Relaxed structures from a DFT study of interstitial F next to interstitial O in Si (Fd-3m)

They can include metastable forms, forms that only their symmetry keeps from distorting, and reference structures, such as a clean host or a free molecule. Many lattices were held, and may come from another functional. Learned potentials proposed many of the starting structures, and made any amorphous part.

A supercell with the defect (1 F, 1 O and 216 Si atoms, net moment 1 μB), relaxed in HSE06:
218
Lattice="16.3327 0 0 0 0 16.3327 0 -16.3327 0" pbc="T T T"
Si 0.685 -15.65 0.688
Si 6.141 -15.648 0.695
Si 11.566 -15.649 0.686
Si 3.402 -12.925 0.682
Si 8.849 -12.929 0.682
Si 14.289 -12.928 0.684
Si 0.681 -10.208 0.68
Si 6.125 -10.209 0.681
Si 11.568 -10.21 0.681
Si 3.408 -7.496 0.673
Si 8.848 -7.486 0.68
Si 14.287 -7.503 0.697
Si 0.687 -4.781 0.696
Si 6.133 -4.768 0.673
Si 11.563 -4.764 0.684
Si 3.42 -2.047 0.696
Si 8.846 -2.042 0.68
Si 14.29 -2.045 0.688
Si 4.765 -14.287 2.039
Si 10.208 -14.288 2.044
Si 15.651 -14.289 2.044
Si 2.04 -11.567 2.043
Si 7.486 -11.569 2.042
Si 12.926 -11.57 2.043
Si 4.764 -8.85 2.043
Si 15.652 -8.86 2.036
Si 10.208 -8.848 2.041
Si 2.051 -6.145 2.043
Si 7.488 -6.126 2.042
Si 12.928 -6.124 2.039
Si 4.783 -3.412 2.043
Si 10.207 -3.401 2.043
Si 15.655 -3.409 2.042
Si 2.047 -0.684 2.042
Si 7.498 -0.679 2.035
Si 12.928 -0.68 2.044
Si 14.289 -15.651 3.401
Si 3.404 -15.647 3.397
Si 8.835 -15.646 3.391
Si 0.676 -12.922 3.402
Si 6.12 -12.926 3.401
Si 11.572 -12.933 3.405
Si 3.401 -10.209 3.404
Si 8.847 -10.209 3.402
Si 14.284 -10.197 3.391
Si 0.686 -7.515 3.388
Si 6.128 -7.49 3.401
Si 11.564 -7.479 3.399
Si 3.419 -4.78 3.39
Si 8.848 -4.762 3.404
Si 14.288 -4.766 3.398
Si 0.686 -2.049 3.397
Si 6.154 -2.047 3.388
Si 11.563 -2.038 3.401
Si 15.647 -11.543 4.743
Si 15.648 -6.161 4.724
Si 2.058 -3.418 4.737
Si 4.801 -0.675 4.724
Si 10.183 -0.676 4.742
Si 15.656 -0.685 4.75
Si 2.039 -14.289 4.761
Si 7.48 -14.286 4.757
Si 12.932 -14.294 4.769
Si 4.759 -11.57 4.765
Si 10.208 -11.57 4.762
Si 2.043 -8.855 4.771
Si 7.488 -8.849 4.763
Si 12.923 -8.838 4.756
Si 4.77 -6.132 4.766
Si 10.208 -6.12 4.766
Si 7.496 -3.404 4.771
Si 12.928 -3.4 4.758
Si 0.695 -15.673 6.11
Si 6.128 -15.651 6.121
Si 11.55 -15.657 6.104
Si 3.399 -12.933 6.127
Si 8.837 -12.928 6.117
Si 14.294 -12.91 6.104
Si 0.68 -10.215 6.128
Si 6.123 -10.209 6.121
Si 11.566 -10.198 6.116
Si 3.411 -7.495 6.124
Si 8.847 -7.484 6.122
Si 14.291 -7.488 6.121
Si 0.706 -4.83 6.053
Si 6.134 -4.772 6.124
Si 11.573 -4.759 6.127
Si 3.471 -2.066 6.053
Si 14.311 -2.057 6.109
Si 8.855 -2.04 6.128
Si 15.693 -14.253 7.438
Si 15.671 -3.499 7.388
Si 2.139 -0.7 7.388
Si 12.891 -0.723 7.438
Si 4.763 -14.293 7.486
Si 10.2 -14.281 7.476
Si 2.038 -11.58 7.496
Si 7.479 -11.564 7.481
Si 12.921 -11.558 7.477
Si 4.766 -8.852 7.486
Si 15.65 -8.85 7.483
Si 10.204 -8.84 7.483
Si 2.047 -6.136 7.479
Si 7.491 -6.126 7.488
Si 12.932 -6.124 7.486
Si 4.778 -3.407 7.479
Si 10.219 -3.4 7.497
Si 7.489 -0.679 7.484
Si 13.731 -15.093 8.312
Si 0.801 -2.161 8.608
Si 3.411 -15.673 8.838
Si 8.844 -15.643 8.841
Si 6.124 -12.928 8.844
Si 11.439 -12.798 8.824
Si 3.402 -10.212 8.846
Si 8.79 -10.151 8.838
Si 14.283 -10.204 8.843
Si 0.682 -7.493 8.843
Si 6.103 -7.464 8.843
Si 11.568 -7.484 8.845
Si 3.394 -4.753 8.839
Si 8.851 -4.764 8.848
Si 14.312 -4.771 8.838
Si 6.131 -2.043 8.846
Si 0.68 -12.938 8.871
Si 11.576 -2.041 8.871
O 16.053 -1.089 9.258
Si 2.049 -14.319 10.211
Si 7.484 -14.287 10.207
Si 12.754 -14.112 10.192
Si 4.763 -11.572 10.208
Si 15.644 -11.562 10.208
Si 10.12 -11.48 10.217
Si 2.042 -8.851 10.207
Si 7.451 -8.811 10.21
Si 12.926 -8.845 10.208
Si 4.75 -6.11 10.205
Si 10.211 -6.124 10.21
Si 15.655 -6.135 10.209
Si 2.031 -3.391 10.207
Si 7.49 -3.404 10.208
Si 12.957 -3.41 10.212
Si 4.773 -0.683 10.21
Si 10.201 -0.673 10.208
F 14.5 -15.874 10.451
Si 15.637 -0.668 10.76
Si 6.13 -15.652 11.571
Si 11.559 -15.635 11.555
Si 3.405 -12.942 11.567
Si 8.834 -12.918 11.571
Si 14.275 -12.919 11.558
Si 0.68 -10.21 11.569
Si 6.121 -10.206 11.567
Si 11.558 -10.195 11.571
Si 3.404 -7.488 11.567
Si 8.845 -7.482 11.568
Si 14.291 -7.492 11.571
Si 0.683 -4.776 11.572
Si 6.127 -4.764 11.567
Si 11.58 -4.767 11.568
Si 3.414 -2.042 11.573
Si 8.849 -2.041 11.569
Si 0.831 -15.607 11.772
Si 14.246 -2.196 11.774
Si 4.771 -14.295 12.936
Si 10.202 -14.287 12.929
Si 2.04 -11.576 12.926
Si 7.479 -11.564 12.936
Si 12.926 -11.561 12.929
Si 15.651 -8.851 12.932
Si 4.763 -8.848 12.929
Si 10.204 -8.84 12.934
Si 2.047 -6.131 12.933
Si 7.487 -6.124 12.928
Si 12.933 -6.133 12.936
Si 4.77 -3.408 12.932
Si 10.214 -3.401 12.926
Si 7.49 -0.681 12.931
Si 15.645 -14.261 12.968
Si 15.684 -3.499 13.039
Si 2.134 -0.713 13.038
Si 12.898 -0.674 12.967
Si 14.29 -15.652 14.306
Si 8.843 -15.648 14.293
Si 0.676 -12.908 14.313
Si 6.125 -12.928 14.295
Si 11.568 -12.928 14.288
Si 3.401 -10.212 14.286
Si 8.847 -10.207 14.292
Si 14.285 -10.204 14.294
Si 0.68 -7.492 14.293
Si 6.127 -7.487 14.288
Si 11.566 -7.486 14.295
Si 3.407 -4.767 14.294
Si 8.851 -4.764 14.285
Si 0.696 -2.059 14.337
Si 6.13 -2.042 14.292
Si 11.547 -2.037 14.313
Si 3.458 -15.648 14.351
Si 14.286 -4.821 14.353
Si 2.043 -8.853 15.648
Si 7.493 -3.405 15.647
Si 2.042 -14.288 15.658
Si 7.487 -14.288 15.656
Si 12.925 -14.287 15.657
Si 4.761 -11.568 15.652
Si 10.208 -11.569 15.652
Si 15.645 -11.557 15.664
Si 7.486 -8.847 15.653
Si 12.926 -8.846 15.656
Si 15.658 -6.161 15.689
Si 4.768 -6.13 15.651
Si 10.207 -6.123 15.651
Si 2.059 -3.419 15.68
Si 12.926 -3.404 15.661
Si 4.799 -0.688 15.687
Si 10.196 -0.674 15.664
Si 15.654 -0.681 15.667
